Relaxed structures: P-1 CaGe2O5(010) on I4/mmm Ba2ZnN2(110)

2 cells of CaGe2O5(010) on 2 of Ba2ZnN2(110), with [001] along [1-1-1]; the film is strained by +3.4% and +0.7% in the plane and −1.0% along its normal. The learned potential PET-MAD placed the film on the substrate, for up to three pairs of terminations. DFT then relaxed up to 6 Å on each side of the interface, with the rest of the substrate held and the rest of the film rigid, and the same atoms of each slab alone.

The interface (32 Ba, 16 Ca, 32 Ge, 32 N, 80 O and 16 Zn atoms), relaxed in r2SCAN+rVV10:
208
Lattice="2.9315 6.4571 0 -8.7945 6.4571 0 0 0 56" pbc="T T F"
Ba 0 2.092 6.92
Ba -2.93 4.366 6.92
Zn -5.873 6.453 6.947
Zn -0.01 6.453 6.947
Ba -2.931 8.55 6.92
Ba -5.862 10.823 6.92
N -5.887 4.637 7.063
N -0.024 4.637 7.063
N -5.868 8.268 7.059
N -0.005 8.268 7.059
N -0.006 1.819 9.736
N -2.942 4.638 9.737
Zn -2.937 6.457 9.743
Zn 2.926 6.457 9.743
N -2.938 8.277 9.736
N -5.874 11.095 9.737
Ba -5.866 4.459 9.834
Ba -0.003 4.459 9.834
Ba -5.864 8.46 9.832
Ba -0.001 8.46 9.832
Ba 0 2.006 12.75
Ba -2.931 4.451 12.75
N -5.863 4.633 12.75
N 0 4.633 12.75
Zn -5.863 6.457 12.75
Zn 0 6.457 12.75
N -5.863 8.281 12.75
N 0 8.281 12.75
Ba -2.931 8.463 12.75
Ba -5.863 10.908 12.75
Zn 0 0 15.682
N 0 1.824 15.682
Ba -5.863 4.451 15.682
Ba 0 4.451 15.682
N -2.931 4.633 15.682
Zn -2.931 6.457 15.682
N -2.931 8.281 15.682
Ba -5.863 8.463 15.682
Ba 0 8.463 15.682
N -5.863 11.09 15.682
Ba 0 2.006 18.613
Ba -2.931 4.451 18.613
N -5.863 4.633 18.613
N 0 4.633 18.613
Zn -5.863 6.457 18.613
Zn 0 6.457 18.613
N -5.863 8.281 18.613
N 0 8.281 18.613
Ba -2.931 8.463 18.613
Ba -5.863 10.908 18.613
Zn 0 0 21.545
N 0 1.824 21.545
Ba -5.863 4.451 21.545
Ba 0 4.451 21.545
N -2.931 4.633 21.545
Zn -2.931 6.457 21.545
N -2.931 8.281 21.545
Ba -5.863 8.463 21.545
Ba 0 8.463 21.545
N -5.863 11.09 21.545
Ba -2.901 8.541 24.325
Zn 0.036 6.5 24.45
Ba 0.047 2.081 24.523
Ba -2.886 4.526 24.482
N 0.024 4.69 24.465
N -5.879 4.756 24.513
Zn -5.879 6.561 24.471
N 0.083 8.327 24.453
N -5.924 8.389 24.471
Ba -5.891 10.95 24.539
N -3.112 8.011 26.788
Zn -2.91 6.3 27.212
Ba 0.116 8.32 27.232
Ba -5.689 8.195 27.379
Ba -2.859 10.608 27.358
N -2.832 4.513 27.482
Zn -5.777 12.839 27.493
N 0.094 1.744 27.621
N -6.097 10.979 27.689
Ba -0.043 4.354 27.827
O -7.036 5.786 28.931
O -1.457 9.228 29.016
Ge -5.633 11.156 29.528
Ca -3.185 4.598 29.885
O -0.917 6.35 29.862
O -5.325 9.401 29.906
Ca -7.708 7.797 29.99
O 1.269 4.663 30.202
Ge -1.638 7.976 30.171
O -3.276 7.559 30.591
O -1.242 3.745 30.773
O -5.799 7.184 31.084
O -5.106 12.052 31.133
Ge 0.013 5.483 31.255
O -0.585 8.837 31.341
Ge -4.585 8.649 31.411
Ge -6.229 5.51 31.615
O 1.151 6.961 31.642
O -3.305 10.141 31.62
Ge -1.7 2.3 31.73
O 0.196 1.917 32.144
O -4.251 5.173 32.087
O -1.442 6.16 32.565
O -5.825 9.495 32.673
O 0.647 4.688 32.914
Ge 1.243 3.023 33.03
Ge -3.169 6.265 32.978
Ca 2.682 6.045 33.088
O -3.779 7.936 33.057
Ca -1.714 9.477 33.148
O -6.642 6.054 33.305
O -2.101 2.966 33.354
O -3.1 5.665 34.664
O -7.496 8.905 34.694
Ge -2.1 2.166 34.895
Ge -6.497 5.394 34.895
Ca -0.72 5.548 34.893
O 1.427 6.96 34.907
Ca -5.117 8.777 34.893
O -2.971 10.189 34.907
O -0.885 8.455 35.306
O -5.282 11.683 35.306
O -1.105 3.233 35.882
O -5.502 6.461 35.882
O 1.04 4.717 36.113
O -3.357 7.946 36.113
Ge 0.74 2.902 36.457
Ge -3.657 6.13 36.457
Ge 2.206 6.13 36.457
Ge -2.191 9.359 36.457
O 0.439 1.088 36.803
O -3.958 4.316 36.803
O -1.814 5.8 37.031
O -6.211 9.029 37.031
O 0.898 7.037 37.608
O -3.499 10.266 37.608
Ca -2.198 3.479 38.02
Ca -6.596 6.707 38.02
Ge -0.818 6.865 38.019
O -1.412 8.528 38.005
Ge -5.215 10.094 38.019
O -5.809 11.757 38.005
O 0.2 3.403 38.212
O -4.197 6.632 38.212
O -0.717 6.161 39.622
O -5.114 9.389 39.622
Ge 0.3 2.699 39.815
O -3.503 4.265 39.828
Ge -4.098 5.927 39.815
Ca 1.68 6.082 39.813
O -7.9 7.493 39.828
Ca -2.717 9.31 39.813
O -1.417 2.531 40.226
O -5.814 5.76 40.226
O 1.295 3.766 40.803
O -3.102 6.995 40.803
O -0.958 8.479 41.034
O -5.355 11.707 41.034
Ge -2.723 3.435 41.377
Ge -7.12 6.664 41.377
Ge -1.258 6.663 41.377
Ge -5.655 9.892 41.377
O -1.559 4.849 41.723
O -5.956 8.078 41.723
O 0.586 6.334 41.952
O -3.812 9.562 41.952
O 0.366 1.113 42.528
O -4.031 4.342 42.528
O -1.944 2.604 42.925
Ca 0.201 4.012 42.941
O -6.341 5.833 42.925
Ca -4.196 7.241 42.941
Ge 1.582 7.398 42.94
Ge -2.815 10.627 42.94
O -1.797 7.165 43.133
O -6.195 10.394 43.133
O 1.647 6.625 44.481
O -2.75 9.854 44.481
Ca -3.173 3.479 44.73
Ca -7.57 6.708 44.73
O -1.121 4.875 44.838
Ge -1.738 6.534 44.803
O -5.519 8.103 44.838
Ge -6.135 9.762 44.803
O 0.93 3.327 45.183
O -3.468 6.556 45.183
O -0.698 7.628 45.742
O -5.096 10.857 45.742
Ge 1.205 7.262 46.104
Ge -3.193 10.491 46.104
O -1.61 2.609 46.173
O -6.007 5.837 46.173
Ge -0.352 4.083 46.537
Ge -4.749 7.312 46.537
O 0.056 0.658 46.615
O -4.342 3.887 46.615
O 0.802 5.694 46.904
O -3.595 8.923 46.904
O -1.676 5.011 47.424
O -6.073 8.239 47.424
O 0.565 3.248 47.912
Ge -3.365 4.732 47.913
O -3.832 6.476 47.912
Ge -7.762 7.96 47.913
Ca -1.698 8.274 47.929
Ca -6.096 11.503 47.929
O -3.702 3.533 49.084
O -8.1 6.762 49.084

The strained slab of P-1 CaGe2O5(010) alone (16 Ca, 32 Ge and 80 O atoms), relaxed in r2SCAN+rVV10:
128
Lattice="2.9315 6.4571 0 -8.7945 6.4571 0 0 0 33.6" pbc="T T F"
O -1.196 9.268 6.624
O -5.594 12.497 6.625
Ca -3.191 4.527 7.769
O -1.053 6.34 7.805
Ca -7.589 7.756 7.769
Ge -1.527 8.08 7.802
O -5.45 9.568 7.805
Ge -5.924 11.309 7.802
O 1.187 4.58 8.304
O -3.211 7.809 8.303
O -1.303 3.906 8.827
O -5.701 7.135 8.827
O -0.548 8.93 9.098
O -4.945 12.159 9.098
Ge -0.139 5.511 9.18
Ge -4.536 8.74 9.18
O 1.125 6.98 9.532
O -3.272 10.208 9.532
Ge -1.697 2.326 9.609
Ge -6.094 5.555 9.609
O 0.207 1.962 9.964
O -4.19 5.191 9.964
O -1.42 6.273 10.531
O -5.818 9.502 10.531
Ge 1.245 3.067 10.896
O 0.62 4.723 10.872
Ge -3.152 6.295 10.895
O -3.777 7.952 10.871
Ca 2.68 6.11 10.986
Ca -1.717 9.339 10.986
O -2.145 2.937 11.24
O -6.542 6.166 11.24
O -3.095 5.678 12.561
O -7.492 8.907 12.561
Ge -2.081 2.165 12.784
Ge -6.478 5.394 12.784
Ca -0.701 5.548 12.782
O 1.445 6.96 12.797
Ca -5.098 8.777 12.782
O -2.952 10.188 12.797
O -0.866 8.454 13.195
O -5.263 11.683 13.195
O -1.086 3.232 13.772
O -5.483 6.461 13.772
O 1.059 4.717 14.003
O -3.338 7.945 14.003
Ge 0.759 2.901 14.346
Ge -3.638 6.13 14.346
Ge 2.225 6.13 14.346
Ge -2.172 9.359 14.346
O 0.458 1.087 14.692
O -3.939 4.316 14.692
O -1.795 5.8 14.92
O -6.192 9.028 14.92
O 0.917 7.037 15.497
O -3.48 10.265 15.497
Ca -2.179 3.478 15.91
Ca -6.577 6.707 15.91
Ge -0.799 6.865 15.908
O -1.393 8.528 15.894
Ge -5.196 10.093 15.908
O -5.791 11.756 15.894
O 0.219 3.403 16.102
O -4.178 6.631 16.102
O -0.698 6.16 17.512
O -5.095 9.389 17.512
Ge 0.318 2.698 17.705
O -3.484 4.264 17.717
Ge -4.079 5.927 17.705
Ca 1.699 6.081 17.703
O -7.881 7.493 17.717
Ca -2.699 9.31 17.703
O -1.398 2.531 18.115
O -5.795 5.759 18.115
O 1.313 3.766 18.692
O -3.084 6.994 18.692
O -0.939 8.478 18.923
O -5.336 11.707 18.923
Ge -2.704 3.435 19.267
Ge -7.102 6.663 19.267
Ge -1.239 6.663 19.267
Ge -5.636 9.892 19.267
O -1.54 4.849 19.613
O -5.937 8.078 19.613
O 0.604 6.333 19.841
O -3.793 9.562 19.841
O 0.385 1.113 20.418
O -4.012 4.341 20.418
O -1.925 2.604 20.815
Ca 0.22 4.012 20.83
O -6.323 5.832 20.815
Ca -4.177 7.24 20.83
Ge 1.601 7.398 20.829
Ge -2.797 10.626 20.829
O -1.779 7.165 21.022
O -6.176 10.393 21.022
O 1.666 6.625 22.371
O -2.731 9.854 22.371
Ca -3.154 3.479 22.619
Ca -7.552 6.707 22.619
O -1.103 4.874 22.728
Ge -1.719 6.533 22.692
O -5.5 8.103 22.728
Ge -6.116 9.761 22.692
O 0.949 3.327 23.073
O -3.449 6.555 23.073
O -0.68 7.628 23.631
O -5.077 10.857 23.631
Ge 1.224 7.261 23.993
Ge -3.174 10.49 23.993
O -1.591 2.608 24.062
O -5.988 5.837 24.062
Ge -0.333 4.083 24.426
Ge -4.731 7.311 24.426
O 0.074 0.658 24.505
O -4.323 3.886 24.505
O 0.821 5.694 24.793
O -3.576 8.922 24.793
O -1.657 5.01 25.314
O -6.054 8.239 25.314
O 0.584 3.247 25.802
Ge -3.346 4.731 25.803
O -3.813 6.476 25.802
Ge -7.743 7.96 25.803
Ca -1.68 8.274 25.819
Ca -6.077 11.502 25.819
O -3.683 3.533 26.973
O -8.081 6.761 26.973
